Relaxed structures from a DFT study of Ir(acac)(CO) adsorbed on Ir(211)

They can include metastable forms and reference structures, such as a clean host or a free molecule. Learned potentials proposed many of the starting structures, and made any amorphous part.

A slab (C6H7Ir121O3), relaxed in rev-vdW-DF2 with the first 60 atoms held:
137
Lattice="13.643 0 0 -2.7286 13.3674 0 0 0 25" pbc="T T F"
Ir 6.822 0 6
Ir -0.273 1.337 6
Ir 6.276 2.674 6
Ir -0.819 4.01 6
Ir 5.73 5.347 6
Ir -1.364 6.684 6
Ir 5.184 8.02 6
Ir -1.91 9.357 6
Ir 4.639 10.694 6
Ir -2.456 12.031 6
Ir 2.183 0.446 6.788
Ir 8.732 1.782 6.788
Ir 1.637 3.119 6.788
Ir 8.186 4.456 6.788
Ir 1.091 5.792 6.788
Ir 7.64 7.129 6.788
Ir 0.546 8.466 6.788
Ir 7.094 9.803 6.788
Ir 0 11.139 6.788
Ir 6.549 12.476 6.788
Ir 11.187 0.891 7.575
Ir 4.093 2.228 7.575
Ir 10.642 3.565 7.575
Ir 3.547 4.901 7.575
Ir 10.096 6.238 7.575
Ir 3.002 7.575 7.575
Ir 9.55 8.912 7.575
Ir 2.456 10.248 7.575
Ir 9.004 11.585 7.575
Ir 1.91 12.922 7.575
Ir 0 0 8.363
Ir 6.549 1.337 8.363
Ir -0.546 2.674 8.363
Ir 6.003 4.01 8.363
Ir -1.091 5.347 8.363
Ir 5.457 6.684 8.363
Ir -1.637 8.02 8.363
Ir 4.912 9.357 8.363
Ir -2.183 10.694 8.363
Ir 4.366 12.031 8.363
Ir 9.004 0.446 9.151
Ir 1.91 1.782 9.151
Ir 8.459 3.119 9.151
Ir 1.364 4.456 9.151
Ir 7.913 5.792 9.151
Ir 0.819 7.129 9.151
Ir 7.367 8.466 9.151
Ir 0.273 9.803 9.151
Ir 6.822 11.139 9.151
Ir -0.273 12.476 9.151
Ir 4.366 0.891 9.938
Ir 10.914 2.228 9.938
Ir 3.82 3.565 9.938
Ir 10.369 4.901 9.938
Ir 3.274 6.238 9.938
Ir 9.823 7.575 9.938
Ir 2.729 8.912 9.938
Ir 9.277 10.248 9.938
Ir 2.183 11.585 9.938
Ir 8.732 12.922 9.938
Ir 13.345 1.327 10.716
Ir 6.26 2.672 10.716
Ir 12.795 4.02 10.689
Ir 5.705 5.341 10.723
Ir 12.25 6.681 10.714
Ir 5.165 8.017 10.722
Ir 11.698 9.357 10.717
Ir 4.616 10.689 10.725
Ir 11.16 12.021 10.715
Ir 4.066 13.362 10.721
Ir 2.135 0.441 11.473
Ir 8.697 1.775 11.457
Ir 1.595 3.105 11.471
Ir 8.156 4.446 11.454
Ir 1.057 5.787 11.46
Ir 7.611 7.12 11.461
Ir 0.5 8.459 11.46
Ir 7.067 9.799 11.463
Ir -0.039 11.134 11.46
Ir 6.517 12.473 11.456
Ir 11.178 0.903 12.245
Ir 4.088 2.227 12.261
Ir 10.64 3.569 12.27
Ir 3.549 4.901 12.26
Ir 10.096 6.228 12.286
Ir 3.011 7.578 12.258
Ir 9.566 8.882 12.303
Ir 2.46 10.249 12.258
Ir 9.011 11.585 12.27
Ir 1.916 12.928 12.263
Ir 6.54 1.339 13.145
Ir -0.546 2.703 13.109
Ir -1.088 5.348 13.09
Ir 5.454 6.691 13.146
Ir -1.638 8.023 13.123
Ir 4.905 9.347 13.135
Ir -2.181 10.697 13.128
Ir 4.368 12.028 13.149
Ir 5.985 4.013 13.154
Ir -2.718 13.361 13.183
Ir 8.982 0.429 13.78
Ir 8.414 3.119 13.775
Ir 1.353 4.472 13.791
Ir 7.868 5.774 13.771
Ir 0.81 7.131 13.784
Ir 7.377 8.466 13.792
Ir 0.261 9.796 13.787
Ir 6.804 11.143 13.785
Ir -0.271 12.458 13.789
Ir 1.877 1.79 13.862
Ir 4.268 0.87 14.505
Ir 10.798 2.183 14.502
Ir 3.721 3.554 14.507
Ir 3.181 6.227 14.505
Ir 2.633 8.893 14.505
Ir 9.179 10.253 14.514
Ir 2.093 11.562 14.504
Ir 8.656 12.908 14.527
Ir 10.321 4.867 14.572
Ir 9.741 7.559 14.59
Ir 13.235 1.347 15.377
H 12.318 5.597 16.213
C 11.429 4.987 16.415
O 12.952 3.204 16.504
O 10.269 7.083 16.458
C 10.184 5.722 16.599
C 0.108 0.215 16.754
C 11.754 3.589 16.751
H 8.122 5.902 17.101
H 9.865 2.541 17.18
H 8.733 4.243 17.293
C 8.987 5.3 17.411
C 10.864 2.713 17.605
O -2.289 12.85 17.589
H 11.354 1.744 17.755
H 9.183 5.507 18.478
H 10.727 3.207 18.582

A slab (C6H7Ir121O3), relaxed in rev-vdW-DF2 with the first 60 atoms held:
137
Lattice="13.643 0 0 -2.7286 13.3674 0 0 0 25" pbc="T T F"
Ir 6.822 0 6
Ir -0.273 1.337 6
Ir 6.276 2.674 6
Ir -0.819 4.01 6
Ir 5.73 5.347 6
Ir -1.364 6.684 6
Ir 5.184 8.02 6
Ir -1.91 9.357 6
Ir 4.639 10.694 6
Ir -2.456 12.031 6
Ir 2.183 0.446 6.788
Ir 8.732 1.782 6.788
Ir 1.637 3.119 6.788
Ir 8.186 4.456 6.788
Ir 1.091 5.792 6.788
Ir 7.64 7.129 6.788
Ir 0.546 8.466 6.788
Ir 7.094 9.803 6.788
Ir 0 11.139 6.788
Ir 6.549 12.476 6.788
Ir 11.187 0.891 7.575
Ir 4.093 2.228 7.575
Ir 10.642 3.565 7.575
Ir 3.547 4.901 7.575
Ir 10.096 6.238 7.575
Ir 3.002 7.575 7.575
Ir 9.55 8.912 7.575
Ir 2.456 10.248 7.575
Ir 9.004 11.585 7.575
Ir 1.91 12.922 7.575
Ir 0 0 8.363
Ir 6.549 1.337 8.363
Ir -0.546 2.674 8.363
Ir 6.003 4.01 8.363
Ir -1.091 5.347 8.363
Ir 5.457 6.684 8.363
Ir -1.637 8.02 8.363
Ir 4.912 9.357 8.363
Ir -2.183 10.694 8.363
Ir 4.366 12.031 8.363
Ir 9.004 0.446 9.151
Ir 1.91 1.782 9.151
Ir 8.459 3.119 9.151
Ir 1.364 4.456 9.151
Ir 7.913 5.792 9.151
Ir 0.819 7.129 9.151
Ir 7.367 8.466 9.151
Ir 0.273 9.803 9.151
Ir 6.822 11.139 9.151
Ir -0.273 12.476 9.151
Ir 4.366 0.891 9.938
Ir 10.914 2.228 9.938
Ir 3.82 3.565 9.938
Ir 10.369 4.901 9.938
Ir 3.274 6.238 9.938
Ir 9.823 7.575 9.938
Ir 2.729 8.912 9.938
Ir 9.277 10.248 9.938
Ir 2.183 11.585 9.938
Ir 8.732 12.922 9.938
Ir 13.342 1.349 10.691
Ir 6.252 2.667 10.722
Ir 12.795 4.008 10.719
Ir 5.71 5.345 10.718
Ir 12.249 6.68 10.717
Ir 5.16 8.017 10.723
Ir 11.704 9.349 10.718
Ir 4.612 10.692 10.72
Ir 11.157 12.019 10.722
Ir 4.077 13.366 10.716
Ir 7.065 9.801 11.45
Ir 2.135 0.43 11.471
Ir 8.703 1.779 11.453
Ir 1.605 3.113 11.456
Ir 8.154 4.448 11.459
Ir 1.054 5.786 11.453
Ir 7.607 7.127 11.459
Ir 0.507 8.459 11.458
Ir -0.045 11.134 11.472
Ir 6.518 12.472 11.459
Ir 11.187 0.895 12.289
Ir 4.097 2.227 12.258
Ir 10.65 3.534 12.3
Ir 3.559 4.904 12.259
Ir 10.104 6.225 12.265
Ir 3.006 7.576 12.258
Ir 9.552 8.927 12.268
Ir 2.462 10.252 12.262
Ir 8.983 11.605 12.276
Ir 1.903 12.92 12.259
Ir 13.624 0.023 13.109
Ir -0.534 2.67 13.101
Ir 6.001 4.01 13.141
Ir -1.091 5.347 13.141
Ir 5.442 6.676 13.135
Ir 12.004 8.019 13.128
Ir 4.359 12.03 13.149
Ir 6.527 1.339 13.152
Ir 4.916 9.359 13.151
Ir -2.167 10.681 13.184
Ir 8.941 0.452 13.756
Ir 1.906 1.794 13.786
Ir 8.433 3.109 13.784
Ir 1.348 4.459 13.779
Ir 7.886 5.799 13.781
Ir 0.804 7.12 13.785
Ir 7.352 8.465 13.782
Ir 0.276 9.783 13.789
Ir 6.798 11.119 13.774
Ir -0.304 12.481 13.856
Ir 4.266 0.879 14.507
Ir 3.723 3.553 14.503
Ir 10.251 4.898 14.504
Ir 3.178 6.218 14.504
Ir 9.723 7.543 14.502
Ir 2.64 8.886 14.503
Ir 9.214 10.214 14.53
Ir 2.086 11.563 14.504
Ir 10.879 2.222 14.599
Ir 8.63 12.882 14.562
Ir 11.049 12.028 15.36
O 0.049 0.516 16.54
O 8.075 13.25 16.477
C 11.794 2.086 16.558
H 0.32 3.676 16.613
C 10.65 1.193 16.652
C 13.205 1.662 16.686
C -2.193 10.88 16.771
H 8.527 1.141 16.966
H 11.638 3.068 17.017
H 1.536 2.426 17.067
C 0.491 2.742 17.173
C 9.421 1.589 17.424
H 9.297 2.678 17.467
O -1.922 10.14 17.62
H 0.278 2.949 18.236
H 9.511 1.192 18.45

A slab (C6H7Ir121O3), relaxed in rev-vdW-DF2 with the first 60 atoms held:
137
Lattice="13.643 0 0 -2.7286 13.3674 0 0 0 25" pbc="T T F"
Ir 6.822 0 6
Ir -0.273 1.337 6
Ir 6.276 2.674 6
Ir -0.819 4.01 6
Ir 5.73 5.347 6
Ir -1.364 6.684 6
Ir 5.184 8.02 6
Ir -1.91 9.357 6
Ir 4.639 10.694 6
Ir -2.456 12.031 6
Ir 2.183 0.446 6.788
Ir 8.732 1.782 6.788
Ir 1.637 3.119 6.788
Ir 8.186 4.456 6.788
Ir 1.091 5.792 6.788
Ir 7.64 7.129 6.788
Ir 0.546 8.466 6.788
Ir 7.094 9.803 6.788
Ir 0 11.139 6.788
Ir 6.549 12.476 6.788
Ir 11.187 0.891 7.575
Ir 4.093 2.228 7.575
Ir 10.642 3.565 7.575
Ir 3.547 4.901 7.575
Ir 10.096 6.238 7.575
Ir 3.002 7.575 7.575
Ir 9.55 8.912 7.575
Ir 2.456 10.248 7.575
Ir 9.004 11.585 7.575
Ir 1.91 12.922 7.575
Ir 0 0 8.363
Ir 6.549 1.337 8.363
Ir -0.546 2.674 8.363
Ir 6.003 4.01 8.363
Ir -1.091 5.347 8.363
Ir 5.457 6.684 8.363
Ir -1.637 8.02 8.363
Ir 4.912 9.357 8.363
Ir -2.183 10.694 8.363
Ir 4.366 12.031 8.363
Ir 9.004 0.446 9.151
Ir 1.91 1.782 9.151
Ir 8.459 3.119 9.151
Ir 1.364 4.456 9.151
Ir 7.913 5.792 9.151
Ir 0.819 7.129 9.151
Ir 7.367 8.466 9.151
Ir 0.273 9.803 9.151
Ir 6.822 11.139 9.151
Ir -0.273 12.476 9.151
Ir 4.366 0.891 9.938
Ir 10.914 2.228 9.938
Ir 3.82 3.565 9.938
Ir 10.369 4.901 9.938
Ir 3.274 6.238 9.938
Ir 9.823 7.575 9.938
Ir 2.729 8.912 9.938
Ir 9.277 10.248 9.938
Ir 2.183 11.585 9.938
Ir 8.732 12.922 9.938
Ir 13.35 1.329 10.716
Ir 6.248 2.668 10.725
Ir 12.791 4.008 10.719
Ir 5.706 5.341 10.717
Ir 12.254 6.682 10.721
Ir 5.16 8.011 10.714
Ir 11.707 9.355 10.723
Ir 4.616 10.677 10.695
Ir 11.158 12.024 10.725
Ir 4.068 13.359 10.722
Ir 2.155 0.438 11.457
Ir 8.694 1.775 11.459
Ir 1.592 3.107 11.463
Ir 8.156 4.447 11.458
Ir 1.052 5.785 11.459
Ir 7.606 7.12 11.451
Ir 0.509 8.465 11.459
Ir 7.059 9.798 11.456
Ir -0.034 11.135 11.458
Ir 6.512 12.467 11.466
Ir 1.903 12.913 12.243
Ir 11.181 0.885 12.282
Ir 4.09 2.224 12.269
Ir 10.654 3.542 12.296
Ir 3.55 4.907 12.261
Ir 10.102 6.232 12.257
Ir 3.006 7.576 12.26
Ir 9.552 8.927 12.261
Ir 2.464 10.259 12.271
Ir 9.006 11.608 12.3
Ir 0.008 0.011 13.127
Ir 6.545 1.37 13.129
Ir 13.08 2.682 13.11
Ir 6.003 4.012 13.132
Ir -1.091 5.35 13.142
Ir 5.45 6.678 13.141
Ir 11.994 8.019 13.138
Ir 4.898 9.352 13.125
Ir -2.179 10.704 13.15
Ir 4.385 12.008 13.174
Ir 8.949 0.467 13.789
Ir 1.894 1.785 13.785
Ir 8.471 3.138 13.798
Ir 1.346 4.445 13.783
Ir 7.883 5.799 13.778
Ir 0.793 7.135 13.78
Ir 7.338 8.447 13.779
Ir 0.257 9.807 13.788
Ir 6.797 11.086 13.781
Ir -0.279 12.476 13.787
Ir 4.283 0.868 14.521
Ir 3.715 3.558 14.505
Ir 10.267 4.926 14.508
Ir 3.163 6.218 14.502
Ir 9.721 7.554 14.499
Ir 2.625 8.884 14.504
Ir 9.182 10.185 14.502
Ir 2.124 11.566 14.536
Ir 10.846 2.223 14.576
Ir 8.628 12.883 14.579
Ir 6.68 0.058 15.393
H 0.302 0.793 16.428
O 11.474 1.795 16.419
C 11.82 0.48 16.524
O 5.7 12.453 16.532
C 8.038 12.854 16.643
C 6.085 1.164 16.756
C 6.621 13.208 16.932
C 13.212 0.247 17.04
H 8.318 11.871 17.04
H 10.739 12.547 17.036
H 8.857 1.917 17.103
O 5.714 1.873 17.601
C 9.056 1.055 17.761
H 13.276 0.631 18.073
H 8.159 0.869 18.364
H 9.908 1.323 18.397

A slab (C6H7Ir121O3), relaxed in rev-vdW-DF2 with the first 60 atoms held:
137
Lattice="13.643 0 0 -2.7286 13.3674 0 0 0 25" pbc="T T F"
Ir 6.822 0 6
Ir -0.273 1.337 6
Ir 6.276 2.674 6
Ir -0.819 4.01 6
Ir 5.73 5.347 6
Ir -1.364 6.684 6
Ir 5.184 8.02 6
Ir -1.91 9.357 6
Ir 4.639 10.694 6
Ir -2.456 12.031 6
Ir 2.183 0.446 6.788
Ir 8.732 1.782 6.788
Ir 1.637 3.119 6.788
Ir 8.186 4.456 6.788
Ir 1.091 5.792 6.788
Ir 7.64 7.129 6.788
Ir 0.546 8.466 6.788
Ir 7.094 9.803 6.788
Ir 0 11.139 6.788
Ir 6.549 12.476 6.788
Ir 11.187 0.891 7.575
Ir 4.093 2.228 7.575
Ir 10.642 3.565 7.575
Ir 3.547 4.901 7.575
Ir 10.096 6.238 7.575
Ir 3.002 7.575 7.575
Ir 9.55 8.912 7.575
Ir 2.456 10.248 7.575
Ir 9.004 11.585 7.575
Ir 1.91 12.922 7.575
Ir 0 0 8.363
Ir 6.549 1.337 8.363
Ir -0.546 2.674 8.363
Ir 6.003 4.01 8.363
Ir -1.091 5.347 8.363
Ir 5.457 6.684 8.363
Ir -1.637 8.02 8.363
Ir 4.912 9.357 8.363
Ir -2.183 10.694 8.363
Ir 4.366 12.031 8.363
Ir 9.004 0.446 9.151
Ir 1.91 1.782 9.151
Ir 8.459 3.119 9.151
Ir 1.364 4.456 9.151
Ir 7.913 5.792 9.151
Ir 0.819 7.129 9.151
Ir 7.367 8.466 9.151
Ir 0.273 9.803 9.151
Ir 6.822 11.139 9.151
Ir -0.273 12.476 9.151
Ir 4.366 0.891 9.938
Ir 10.914 2.228 9.938
Ir 3.82 3.565 9.938
Ir 10.369 4.901 9.938
Ir 3.274 6.238 9.938
Ir 9.823 7.575 9.938
Ir 2.729 8.912 9.938
Ir 9.277 10.248 9.938
Ir 2.183 11.585 9.938
Ir 8.732 12.922 9.938
Ir 13.346 1.332 10.719
Ir 6.26 2.666 10.71
Ir 12.799 4.024 10.694
Ir 5.709 5.343 10.718
Ir 12.257 6.68 10.718
Ir 5.155 8.019 10.724
Ir 11.707 9.353 10.714
Ir 4.609 10.689 10.724
Ir 11.162 12.024 10.716
Ir 4.064 13.363 10.721
Ir 2.143 0.445 11.466
Ir 8.698 1.774 11.459
Ir 1.593 3.119 11.491
Ir 8.145 4.448 11.459
Ir 1.061 5.779 11.487
Ir 7.607 7.125 11.458
Ir 0.516 8.454 11.453
Ir 7.054 9.802 11.461
Ir -0.035 11.132 11.453
Ir 6.513 12.472 11.457
Ir 11.178 0.895 12.246
Ir 4.08 2.248 12.277
Ir 10.648 3.562 12.265
Ir 3.549 4.897 12.261
Ir 10.101 6.242 12.262
Ir 3.009 7.538 12.301
Ir 9.554 8.914 12.262
Ir 2.461 10.24 12.264
Ir 9.008 11.598 12.27
Ir 1.918 12.925 12.261
Ir 6.553 1.337 13.138
Ir 13.088 2.692 13.111
Ir 5.991 4.007 13.127
Ir 12.542 5.346 13.117
Ir 5.458 6.681 13.126
Ir 11.99 8.027 13.138
Ir 4.897 9.345 13.137
Ir 11.452 10.695 13.127
Ir 4.372 12.031 13.145
Ir -2.71 13.353 13.184
Ir 8.997 0.439 13.788
Ir 1.887 1.757 13.827
Ir 8.43 3.121 13.781
Ir 7.893 5.784 13.78
Ir 0.769 7.16 13.773
Ir 7.344 8.475 13.782
Ir 0.244 9.801 13.783
Ir 6.813 11.145 13.789
Ir -0.269 12.444 13.783
Ir 1.341 4.438 13.877
Ir 4.281 0.851 14.497
Ir 10.818 2.22 14.516
Ir 3.836 3.465 14.549
Ir 10.257 4.89 14.503
Ir 9.709 7.557 14.502
Ir 2.613 8.915 14.507
Ir 9.18 10.219 14.506
Ir 2.096 11.559 14.503
Ir 8.664 12.919 14.532
Ir 3.167 6.288 14.594
Ir 13.268 1.34 15.372
C 1.415 4.296 16.061
O 3.727 4.885 16.13
H 1.846 3.296 16.247
C 2.444 5.341 16.392
H -0.36 6.392 16.417
O -0.604 3.167 16.546
C 0.026 4.267 16.492
H 11.845 5.357 16.705
C 0.053 0.196 16.772
C -0.725 5.488 16.927
C 2.369 6.214 17.617
H 1.522 6.908 17.565
O -2.389 12.827 17.62
H 3.294 6.796 17.714
H -0.613 5.621 18.016
H 2.252 5.584 18.517
